Relaxed structures from a DFT study of these cases:
- an In vacancy with added 2 H near the interface of amorphous HfO2 on amorphous In3GaZn2O8
- an In vacancy near the interface of amorphous HfO2 on amorphous In3GaZn2O8

They can include metastable forms and reference structures, such as a clean host or a free molecule. Learned potentials proposed many of the starting structures, and made any amorphous part.

A periodic cell (Ga10H2Hf40In29O160Zn20, charge +3, net moment 2 μB), relaxed in r2SCAN:
261
Lattice="11 0 0 0 11 0 0 0 26.6804" pbc="T T T"
O 7.906 0.938 -0.001
In 1.718 9.217 0.239
O 4.348 5.714 0.349
O 5.055 0.002 0.519
Ga 0.823 4.061 0.734
O 3.458 8.234 0.762
In 9.631 1.806 0.946
O 10.503 5.379 0.946
Zn 5.049 1.877 1.047
O 0.413 7.767 1.155
O 6.97 5.283 1.446
Zn 6.889 7.361 1.409
O 7.398 9.622 1.48
O 8.84 7.327 1.584
In 9.577 9.39 1.795
In 1.888 0.928 1.898
O 0.573 2.582 1.911
In 4.869 9.487 1.948
O 0.669 10.209 1.882
O 1.938 5.05 1.954
Zn 7.178 0.427 2.147
In 3.642 6.497 2.123
In 8.855 5.266 2.338
O 3.556 2.131 2.38
Ga 0.702 6.415 2.414
O 9.193 0.413 2.516
O 6.377 2.269 2.498
Zn 5.882 4.119 2.484
O 9.11 3.197 2.759
O 5.386 7.593 2.793
O 3.12 10.397 2.912
Zn 2.971 3.763 3.191
O 2.078 7.261 3.397
O 4.55 4.995 3.541
O 5.794 10.703 3.537
In 1.506 9.222 3.62
O 10.476 5.907 3.697
Zn 4.235 0.844 3.791
Zn 7.745 2.314 3.894
O 10.231 9.075 3.892
In 10.912 3.352 3.957
O 7.853 5.667 4.235
O 0.629 1.294 4.304
In 9.941 0.088 4.553
O 1.777 3.913 4.678
In 5.772 6.597 4.678
In 9.246 7.379 4.715
O 8.018 0.674 5.026
O 7.284 8.075 5.09
In 6.635 9.966 5.318
O 3.568 1.463 5.464
O 6.981 3.059 5.556
O 9.711 3.674 5.657
O 3.832 7.005 5.684
O 1.835 9.494 5.66
Ga 8.039 4.623 5.782
In 2.458 5.419 5.879
In 1.56 1.212 6.186
Zn 5.248 3.513 6.307
O 6.248 5.388 6.348
Ga 3.301 8.604 6.396
O 4.73 9.794 6.368
O 10.667 0.064 6.592
O 10.008 7.983 6.588
Ga 4.286 0.52 6.891
In 7.566 1.502 6.977
Zn 0.429 9.236 7.039
O 3.658 4.169 7.066
O 0.92 5.549 7.263
O 7.315 10.449 7.278
O 8.73 5.416 7.442
O 5.516 1.739 7.502
In 10.508 4.001 7.645
O 2.742 0.395 7.879
O 0.824 2.316 7.904
Ga 9.267 7.12 7.971
O 8.981 2.423 8.133
Zn 6.758 5.971 8.083
O 2.514 8.263 8.068
In 10.316 0.716 8.556
Zn 1.538 6.655 8.7
O 4.83 7.186 8.655
O 7.628 7.577 8.805
In 4.093 4.443 9.031
O 0.454 9.81 9
In 6.945 9.598 9.085
Zn 2.088 2.021 9.344
O 6.168 4.591 9.307
O 10.582 7.153 9.377
In 2.663 9.881 9.447
Zn 5.354 1.308 9.514
O 4.929 10.34 9.663
O 9.999 4.34 9.779
O 8.89 10.175 9.764
O 7.187 1.508 9.876
O 3.974 2.57 9.917
In 7.947 3.521 9.857
O 2.697 5.692 9.948
O 4.836 7.425 9.85
Ga 10.263 8.954 10.203
O 10.45 1.276 10.533
O 2.287 0.543 10.673
Ga 9.838 5.97 10.781
O 1.688 3.079 11.166
In 8.529 0.764 11.277
O 8.079 5.346 11.296
O 6.537 9.126 11.294
O 9.177 7.779 11.365
H 4.723 3.99 11.475
O 3.175 9.089 11.478
Ga 4.815 10.018 11.646
In 10.688 3.094 11.746
In 7.161 7.12 11.661
Zn 0.752 0.338 11.816
In 2.108 5.009 11.837
In 3.435 1.876 11.938
O 8.59 2.803 11.856
O 0.116 9.471 11.873
H 7.177 9.669 11.924
O 10.99 5.386 12.107
O 5.274 0.814 12.206
O 4.108 4.077 12.223
O 5.356 6.838 12.634
In 1.687 8.343 12.823
O 7.989 10.475 12.822
Zn 8.093 4.249 13.026
O 10.777 1.373 13.153
In 9.413 8.849 13.216
Ga 4.989 5.256 13.408
O 2.336 6.413 13.401
O 2.545 0.93 13.564
O 5.1 9.798 13.635
O 1.166 3.835 13.823
O 6.378 4.138 13.775
O 10.891 7.607 13.917
O 7.775 7.663 13.868
Zn 5.878 8.069 14.122
Hf 6.271 0.406 14.228
O 9.363 4.644 14.369
Hf 0.183 5.635 14.364
Zn 3.355 10.4 14.464
Hf 1.171 2.026 14.698
Zn 9.812 0.678 14.813
O 2.354 8.729 14.769
O 5.199 1.922 15.059
O 4.324 5.284 15.104
O 8.033 0.412 15.275
O 0.481 10.847 15.363
Zn 8.341 6.74 15.514
Hf 3.152 6.967 15.513
O 10.427 2.383 15.68
Hf 5.872 3.874 15.785
O 4.937 7.94 15.75
O 1.554 5.787 15.944
O 5.796 10.724 16.116
O 2.456 2.407 16.201
O 10.068 6.003 16.214
O 7.546 2.791 16.307
O 7.026 5.447 16.316
Hf 9.302 3.923 16.397
O 3.072 10.758 16.359
Hf 1.345 9.708 16.736
Hf 4.335 1.224 16.872
O 7.676 7.964 16.974
Hf 7.811 0.93 17.291
O 4.702 3.376 17.323
O 2.513 7.812 17.341
Hf 5.834 8.948 17.264
O 10.819 8.284 17.397
O 0.108 4.099 17.587
O 9.492 10.687 17.604
Hf 0.632 6.399 17.713
Hf 1.988 3.313 17.915
O 8.64 4.652 18.174
O 5.97 1.271 18.279
O 9.193 2.053 18.282
Hf 7.096 6.02 18.321
Hf 9.048 8.812 18.327
O 5.339 7.389 18.452
O 4.505 9.91 18.541
O 7.241 10.037 18.51
O 1.273 10.664 18.495
O 3.353 1.885 18.666
O 2.173 5.15 18.746
O 0.867 2.128 19.114
Hf 10.458 0.555 19.251
O 6.003 4.798 19.294
Hf 5.245 2.997 19.449
Hf 10.028 3.666 19.446
Hf 3.619 8.147 19.424
O 10.668 5.858 19.509
O 8.347 7.19 19.462
O 1.489 7.703 19.759
O 10.004 9.496 19.983
Hf 2.493 0.667 20.096
Hf 5.911 10.716 20.061
O 6.818 2.406 20.504
O 4.51 1.033 20.72
O 9.808 1.938 20.72
O 8.676 4.503 20.707
Hf 1.52 5.763 20.671
O 3.63 6.564 20.67
O 2.713 9.701 20.745
O 5.084 9.044 20.924
O 0.628 0.179 21.01
O 0.462 3.984 21.042
O 4.298 3.688 21.137
Hf 9.28 6.339 21.15
Hf 0.696 9.065 21.207
O 7.347 10.656 21.392
O 2.292 1.926 21.709
O 0.089 6.965 21.889
Hf 7.489 3.456 21.998
Hf 0.306 2.133 22.091
O 8.014 7.602 22.089
Hf 4.4 5.481 22.237
O 6.412 5.179 22.393
O 2.256 5.62 22.553
Hf 3.897 9.121 22.61
Hf 4.143 2.141 22.654
Hf 8.197 9.513 22.679
O 1.952 8.548 22.83
O 10.209 9.389 22.797
O 4.193 0.019 23.117
O 8.862 5.353 23.076
O 6.183 2.34 23.255
O 8.885 2.596 23.291
O 4.794 7.354 23.289
O 4.026 4.036 23.63
O 0.594 0.656 23.721
O 0.429 3.241 23.818
Hf 7.261 6.563 23.809
Hf 1.341 6.847 23.841
O 7.27 8.62 24.281
O 8.603 10.902 24.277
O 3.202 1.819 24.556
Hf 9.713 4.196 24.552
Hf 7.507 1.696 24.692
Hf 10.5 10.238 24.694
O 6.129 0.165 24.927
O 10.933 5.885 24.93
O 3.728 9.18 24.875
O 5.755 5.778 25.007
O 2.795 6.282 25.072
O 0.568 8.479 25.246
Hf 4.122 0.105 25.256
Hf 1.165 1.888 25.255
O 8.045 3.488 25.515
O 8.41 6.236 25.5
Hf 3.853 4.294 25.601
Hf 4.48 7.355 25.595
Hf 7.276 9.86 26.067
O 10.835 0.563 26.2
O 10.596 3.118 26.203
O 9.287 9.135 26.234
O 5.304 3.119 26.312
O 2.176 3.47 26.303
Zn 6.752 4.663 26.316
Hf 10.027 7.098 26.369
O 2.373 0.275 26.495
O 6.017 8.28 26.575

A periodic cell (Ga10H2Hf40In29O160Zn20, charge +1), relaxed in r2SCAN:
261
Lattice="11 0 0 0 11 0 0 0 26.6804" pbc="T T T"
O 4.343 5.733 0.327
In 1.72 9.245 0.263
O 5.064 0.001 0.515
Ga 0.838 4.068 0.749
O 3.469 8.253 0.724
O 10.514 5.387 0.925
In 9.633 1.821 0.954
Zn 5.046 1.867 1.071
O 0.393 7.785 1.133
O 7.001 5.292 1.417
Zn 6.903 7.381 1.416
O 7.422 9.636 1.471
O 8.851 7.327 1.6
In 9.607 9.381 1.798
O 0.567 2.598 1.917
O 0.693 10.213 1.905
In 1.879 0.949 1.978
O 1.931 5.025 2.006
In 4.855 9.493 1.953
In 3.648 6.49 2.106
Zn 7.211 0.418 2.213
In 8.871 5.244 2.334
O 3.559 2.156 2.41
Zn 5.907 4.097 2.409
Ga 0.716 6.437 2.401
O 9.225 0.402 2.487
O 6.41 2.256 2.506
O 9.126 3.184 2.788
O 5.381 7.595 2.753
O 3.126 10.406 2.939
Zn 3.009 3.784 3.314
O 2.103 7.323 3.282
O 4.592 4.989 3.443
O 5.795 10.703 3.52
O 10.499 5.892 3.677
In 1.53 9.233 3.685
Zn 4.259 0.86 3.804
O 10.254 9.085 3.901
Zn 7.72 2.382 3.966
In 10.966 3.398 3.988
O 7.867 5.597 4.231
O 0.688 1.3 4.277
In 9.964 0.133 4.517
In 5.766 6.531 4.629
In 9.233 7.359 4.668
O 1.841 3.872 4.834
O 7.27 8.046 4.909
O 8.017 0.655 4.97
In 6.641 9.913 5.287
O 3.529 1.394 5.463
O 3.836 6.837 5.614
O 7.021 3.036 5.696
O 9.745 3.664 5.662
O 1.832 9.201 5.738
Ga 8.035 4.617 5.833
In 1.566 1.304 6.233
In 2.588 5.239 6.232
O 6.252 5.419 6.339
O 4.728 9.681 6.259
Ga 3.366 8.404 6.435
O 10.697 0.122 6.541
O 9.858 7.99 6.551
Ga 4.235 0.378 6.837
Zn 5.42 3.525 6.829
Zn 0.295 9.221 6.919
In 7.617 1.388 6.972
O 7.404 10.321 7.21
O 5.537 1.521 7.445
O 8.724 5.367 7.45
O 0.939 5.601 7.389
O 3.76 4.135 7.528
In 10.503 4.055 7.647
O 2.702 0.231 7.81
O 0.857 2.393 7.939
Ga 9.16 7.102 7.949
O 9.038 2.297 8.142
Zn 6.523 5.987 8.116
O 3.004 7.951 8.203
In 10.406 0.634 8.589
O 7.531 7.568 8.782
O 0.521 9.766 8.824
O 6.318 4.086 8.861
Zn 1.553 6.653 9
In 7.046 9.751 9.129
O 10.429 7.018 9.288
H 4.519 7.141 9.294
In 2.635 9.702 9.316
Zn 5.294 1.253 9.409
Zn 2.023 2.913 9.36
In 4.349 4.485 9.588
O 5.173 6.505 9.658
O 9.101 10.038 9.739
O 4.787 10.311 9.709
O 7.183 1.053 9.753
In 7.993 3.318 9.778
O 10.013 4.226 9.808
O 3.896 2.412 9.93
O 2.341 5.072 9.914
Ga 10.573 8.793 10.24
O 10.507 1.198 10.57
O 1.461 8.035 10.596
Ga 9.779 5.908 10.762
In 7.03 7.139 10.954
O 7.941 5.294 11.149
O 6.581 9.122 11.148
O 2.519 10.873 11.175
In 8.565 0.541 11.267
O 1.652 2.812 11.32
O 9.166 7.669 11.32
Ga 5.136 10.202 11.627
In 10.587 3.05 11.681
O 8.468 2.685 11.765
Zn 0.751 0.395 11.951
In 3.626 2.021 12.006
O 4.085 4.178 11.993
In 2.042 4.884 11.993
O 10.884 9.642 12.043
O 3.198 9.86 12.037
O 10.88 5.242 12.137
H 4.544 7.128 12.153
O 5.462 0.957 12.276
O 5.376 6.829 12.554
In 1.475 8.282 12.698
Zn 8.039 4.257 12.905
O 8.092 10.646 13.046
In 9.218 8.779 13.11
O 10.787 1.519 13.205
Ga 4.905 5.124 13.298
O 2.562 6.526 13.278
O 2.648 1.12 13.605
O 5.236 9.834 13.622
O 6.373 4.177 13.773
O 10.789 7.504 13.83
O 1.253 3.951 13.901
O 7.772 7.622 13.995
Zn 5.981 8.117 14.103
Hf 6.386 0.427 14.239
Zn 3.337 10.398 14.285
O 9.249 4.591 14.375
Hf 0.035 5.607 14.378
Hf 1.205 2.099 14.707
O 2.264 8.759 14.673
Zn 9.817 0.724 14.772
O 4.316 5.305 15.03
O 5.237 1.953 15.086
O 8.087 0.47 15.404
Hf 3.13 7.007 15.385
O 0.518 10.957 15.372
Zn 8.315 6.73 15.572
O 10.462 2.454 15.703
O 4.918 7.981 15.687
Hf 5.847 3.914 15.778
O 1.507 5.893 15.881
O 5.846 10.755 16.145
O 2.483 2.426 16.236
O 10.023 5.973 16.235
O 3.128 10.748 16.261
O 7.511 2.831 16.367
Hf 9.276 3.902 16.429
O 6.971 5.476 16.375
Hf 1.391 9.751 16.667
Hf 4.345 1.231 16.838
O 7.657 7.979 17.02
Hf 5.818 8.959 17.226
Hf 7.806 0.953 17.34
O 4.692 3.429 17.342
O 2.519 7.85 17.302
O 10.813 8.308 17.368
O 0.144 4.139 17.611
Hf 0.657 6.441 17.687
O 9.494 10.709 17.653
Hf 2.023 3.344 17.932
O 8.638 4.675 18.211
O 5.952 1.29 18.298
O 9.242 2.098 18.263
Hf 9.056 8.83 18.327
Hf 7.084 6.04 18.352
O 5.32 7.404 18.437
O 4.494 9.925 18.529
O 7.235 10.05 18.521
O 1.309 10.688 18.465
O 3.375 1.901 18.669
O 2.201 5.202 18.736
O 0.902 2.148 19.126
Hf 10.498 0.577 19.235
Hf 5.25 3.013 19.442
Hf 10.055 3.695 19.444
O 5.998 4.83 19.353
Hf 3.605 8.162 19.377
O 10.682 5.888 19.514
O 8.354 7.212 19.481
O 1.486 7.727 19.737
O 10.024 9.504 19.989
Hf 5.917 10.72 20.049
Hf 2.516 0.679 20.082
O 6.838 2.434 20.497
O 4.527 1.051 20.724
O 9.835 1.951 20.712
O 8.714 4.515 20.734
Hf 1.531 5.791 20.658
O 3.628 6.602 20.671
O 2.727 9.711 20.733
O 5.101 9.058 20.915
O 0.651 0.191 21.003
O 0.495 4.002 21.041
O 4.293 3.699 21.134
Hf 9.297 6.361 21.145
Hf 0.71 9.083 21.196
O 7.35 10.679 21.393
O 2.308 1.932 21.71
O 0.105 6.988 21.89
Hf 7.496 3.479 21.993
Hf 0.328 2.147 22.084
O 8.027 7.621 22.09
Hf 4.405 5.497 22.218
O 6.418 5.199 22.386
O 2.266 5.64 22.545
Hf 3.914 9.133 22.592
Hf 4.154 2.153 22.651
Hf 8.211 9.533 22.669
O 1.969 8.565 22.822
O 10.226 9.407 22.794
O 4.198 0.034 23.113
O 8.866 5.376 23.088
O 6.195 2.357 23.253
O 8.901 2.612 23.278
O 4.814 7.368 23.277
O 4.04 4.053 23.622
O 0.61 0.671 23.725
O 0.444 3.251 23.816
Hf 7.261 6.588 23.802
Hf 1.352 6.87 23.833
O 7.278 8.648 24.268
O 8.619 10.919 24.264
Hf 9.732 4.201 24.541
O 3.218 1.838 24.56
Hf 7.526 1.704 24.683
Hf 10.514 10.247 24.693
O 6.136 0.187 24.926
O 10.933 5.906 24.913
O 3.748 9.195 24.856
O 5.758 5.787 24.996
O 2.804 6.299 25.056
O 0.587 8.5 25.241
Hf 4.128 0.116 25.258
Hf 1.179 1.892 25.27
O 8.057 3.502 25.498
O 8.399 6.265 25.503
Hf 3.865 4.306 25.595
Hf 4.487 7.375 25.589
Hf 7.285 9.88 26.072
O 10.847 0.564 26.204
O 10.605 3.121 26.201
O 9.293 9.142 26.22
O 2.178 3.5 26.292
Zn 6.771 4.688 26.291
O 5.303 3.142 26.353
Hf 10.028 7.107 26.357
O 2.386 0.304 26.509
O 6.039 8.285 26.557
O 7.926 0.956 26.657

A periodic cell (Ga10H2Hf40In29O160Zn20, charge +1), relaxed in r2SCAN:
261
Lattice="11 0 0 0 11 0 0 0 26.6804" pbc="T T T"
O 4.347 5.737 0.325
In 1.725 9.248 0.254
O 5.058 0.006 0.519
Ga 0.846 4.07 0.748
O 3.471 8.257 0.727
O 10.522 5.39 0.926
In 9.635 1.828 0.951
Zn 5.04 1.87 1.071
O 0.405 7.785 1.134
O 7.007 5.306 1.416
Zn 6.914 7.396 1.416
O 7.427 9.635 1.468
O 8.862 7.331 1.61
In 9.611 9.387 1.796
O 0.57 2.604 1.919
O 0.697 10.215 1.897
In 1.879 0.951 1.989
O 1.939 5.024 2.009
In 4.855 9.497 1.954
In 3.654 6.492 2.103
Zn 7.217 0.431 2.187
In 8.876 5.242 2.331
O 3.559 2.158 2.414
Zn 5.907 4.098 2.383
Ga 0.726 6.436 2.398
O 9.231 0.403 2.483
O 6.409 2.261 2.508
O 9.125 3.183 2.783
O 5.384 7.598 2.752
O 3.126 10.403 2.957
Zn 3.018 3.787 3.321
O 2.111 7.321 3.289
O 4.602 4.989 3.433
O 5.806 10.713 3.505
O 10.513 5.884 3.675
In 1.52 9.23 3.674
Zn 4.272 0.866 3.802
O 10.27 9.095 3.905
Zn 7.712 2.397 3.975
In 10.972 3.404 3.98
O 7.887 5.584 4.236
O 0.705 1.298 4.264
In 9.97 0.151 4.51
In 5.805 6.516 4.603
In 9.252 7.354 4.658
O 1.85 3.864 4.847
O 7.294 8.055 4.861
O 8.029 0.673 4.971
In 6.68 9.924 5.258
O 3.531 1.393 5.459
O 3.872 6.814 5.616
O 7.027 3.042 5.715
O 9.761 3.642 5.658
O 1.831 9.139 5.744
Ga 8.045 4.617 5.854
In 1.575 1.327 6.227
In 2.606 5.222 6.249
O 4.753 9.691 6.21
O 6.279 5.446 6.337
Ga 3.418 8.421 6.316
O 10.717 0.126 6.533
O 9.867 7.974 6.544
Ga 4.242 0.376 6.828
Zn 5.45 3.536 6.898
Zn 0.276 9.224 6.905
In 7.615 1.39 6.99
O 7.405 10.32 7.19
O 5.532 1.509 7.448
O 8.772 5.346 7.443
O 0.962 5.614 7.408
In 10.518 4.048 7.642
O 3.774 4.161 7.565
O 2.699 0.178 7.774
O 0.885 2.399 7.945
Ga 9.139 7.087 7.934
O 9.053 2.291 8.149
Zn 6.351 6.078 8.101
O 3.144 7.96 8.178
In 10.422 0.637 8.586
H 3.915 7.518 8.622
O 7.526 7.597 8.716
O 6.327 4.036 8.807
O 0.543 9.748 8.808
Zn 1.435 6.561 9.097
In 7.062 9.747 9.117
O 10.408 7.022 9.291
Zn 5.29 1.271 9.418
Zn 2.058 2.973 9.36
In 2.624 9.743 9.359
In 4.397 4.555 9.646
O 5.18 6.515 9.629
O 7.171 0.994 9.72
O 9.122 10.047 9.707
O 4.733 10.323 9.718
In 8.005 3.369 9.757
O 10.025 4.244 9.807
O 3.916 2.454 9.941
O 2.328 5.043 9.941
Ga 10.543 8.795 10.216
O 1.505 8.036 10.548
O 10.501 1.192 10.567
Ga 9.732 5.92 10.785
In 6.898 7.087 10.845
O 7.92 5.284 11.146
O 6.576 9.114 11.126
In 8.545 0.55 11.248
O 2.496 10.899 11.212
O 1.646 2.798 11.327
O 9.104 7.672 11.282
Ga 5.137 10.192 11.619
O 8.457 2.686 11.736
In 10.581 3.05 11.668
Zn 0.716 0.386 11.958
In 3.621 2.015 12.007
O 4.075 4.176 12.022
In 2.033 4.857 12.024
O 10.878 9.613 12.007
O 10.864 5.248 12.137
H 4.511 7.118 12.144
O 3.176 9.868 12.051
O 5.462 0.952 12.268
O 5.341 6.835 12.562
In 1.462 8.274 12.683
Zn 8.033 4.253 12.899
O 8.09 10.652 13.031
In 9.175 8.76 13.068
O 10.773 1.52 13.205
Ga 4.905 5.13 13.31
O 2.521 6.521 13.287
O 2.657 1.133 13.627
O 5.228 9.833 13.615
O 6.373 4.182 13.78
O 10.764 7.507 13.806
O 1.232 3.949 13.91
O 7.757 7.638 14.027
Zn 5.964 8.114 14.094
Hf 6.378 0.424 14.233
Zn 3.328 10.396 14.285
O 9.243 4.587 14.373
Hf 0.023 5.617 14.375
Hf 1.195 2.092 14.711
O 2.249 8.758 14.669
Zn 9.804 0.719 14.768
O 4.306 5.309 15.037
O 5.236 1.953 15.086
O 8.076 0.465 15.402
Hf 3.117 7.011 15.387
O 0.513 10.96 15.368
Zn 8.31 6.736 15.583
O 10.448 2.445 15.71
O 4.905 7.985 15.688
Hf 5.842 3.916 15.782
O 1.494 5.897 15.882
O 5.834 10.752 16.142
O 2.473 2.427 16.239
O 10.015 5.974 16.235
O 3.118 10.745 16.264
O 7.506 2.832 16.37
Hf 9.271 3.901 16.426
O 6.963 5.477 16.381
Hf 1.381 9.753 16.666
Hf 4.338 1.23 16.834
O 7.647 7.976 17.035
Hf 5.811 8.958 17.223
Hf 7.801 0.952 17.337
O 4.684 3.429 17.344
O 2.509 7.852 17.303
O 10.804 8.307 17.37
O 0.138 4.139 17.611
Hf 0.649 6.441 17.686
O 9.491 10.708 17.652
Hf 2.018 3.344 17.933
O 8.634 4.674 18.212
O 5.946 1.289 18.295
O 9.234 2.095 18.27
Hf 9.049 8.832 18.33
Hf 7.079 6.04 18.356
O 5.312 7.403 18.437
O 4.49 9.924 18.53
O 7.231 10.054 18.52
O 1.301 10.687 18.466
O 3.37 1.899 18.669
O 2.196 5.205 18.737
O 0.897 2.149 19.128
Hf 10.491 0.577 19.236
Hf 5.245 3.011 19.44
Hf 10.049 3.694 19.443
O 5.994 4.828 19.357
Hf 3.6 8.162 19.374
O 10.678 5.887 19.517
O 8.351 7.211 19.486
O 1.481 7.728 19.739
O 10.017 9.505 19.994
Hf 5.913 10.721 20.047
Hf 2.511 0.678 20.081
O 6.832 2.43 20.498
O 4.522 1.051 20.724
O 9.83 1.952 20.717
O 8.712 4.515 20.737
Hf 1.528 5.791 20.657
O 3.625 6.604 20.671
O 2.724 9.711 20.733
O 5.099 9.059 20.915
O 0.648 0.191 21.004
O 0.492 4.003 21.041
O 4.29 3.699 21.134
Hf 9.296 6.361 21.145
Hf 0.707 9.084 21.196
O 7.346 10.679 21.393
O 2.307 1.931 21.71
O 0.103 6.988 21.892
Hf 7.492 3.475 21.99
Hf 0.327 2.148 22.082
O 8.026 7.623 22.091
Hf 4.406 5.497 22.214
O 6.419 5.199 22.386
O 2.266 5.638 22.545
Hf 4.153 2.153 22.648
Hf 3.912 9.135 22.589
Hf 8.21 9.535 22.668
O 1.967 8.565 22.822
O 10.224 9.41 22.796
O 4.199 0.034 23.114
O 8.868 5.38 23.092
O 6.194 2.358 23.257
O 8.897 2.614 23.281
O 4.811 7.37 23.279
O 4.041 4.054 23.621
O 0.612 0.672 23.727
O 0.443 3.25 23.816
Hf 7.264 6.588 23.801
Hf 1.353 6.869 23.831
O 7.279 8.649 24.268
O 8.617 10.921 24.268
Hf 9.734 4.201 24.54
O 3.22 1.839 24.56
Hf 7.524 1.707 24.686
Hf 10.513 10.25 24.691
O 6.135 0.188 24.93
O 10.935 5.907 24.914
O 3.742 9.197 24.859
O 5.76 5.789 24.994
O 2.805 6.3 25.057
O 0.587 8.501 25.241
Hf 4.128 0.117 25.258
Hf 1.181 1.893 25.27
O 8.062 3.502 25.507
O 8.401 6.271 25.508
Hf 3.869 4.309 25.592
Hf 4.488 7.378 25.586
Hf 7.288 9.878 26.067
O 10.845 0.568 26.203
O 10.611 3.125 26.202
O 9.296 9.142 26.221
O 2.183 3.502 26.291
Zn 6.781 4.699 26.288
O 5.308 3.15 26.36
Hf 10.035 7.109 26.357
O 2.386 0.31 26.511
O 6.04 8.289 26.555
O 7.923 0.957 26.664
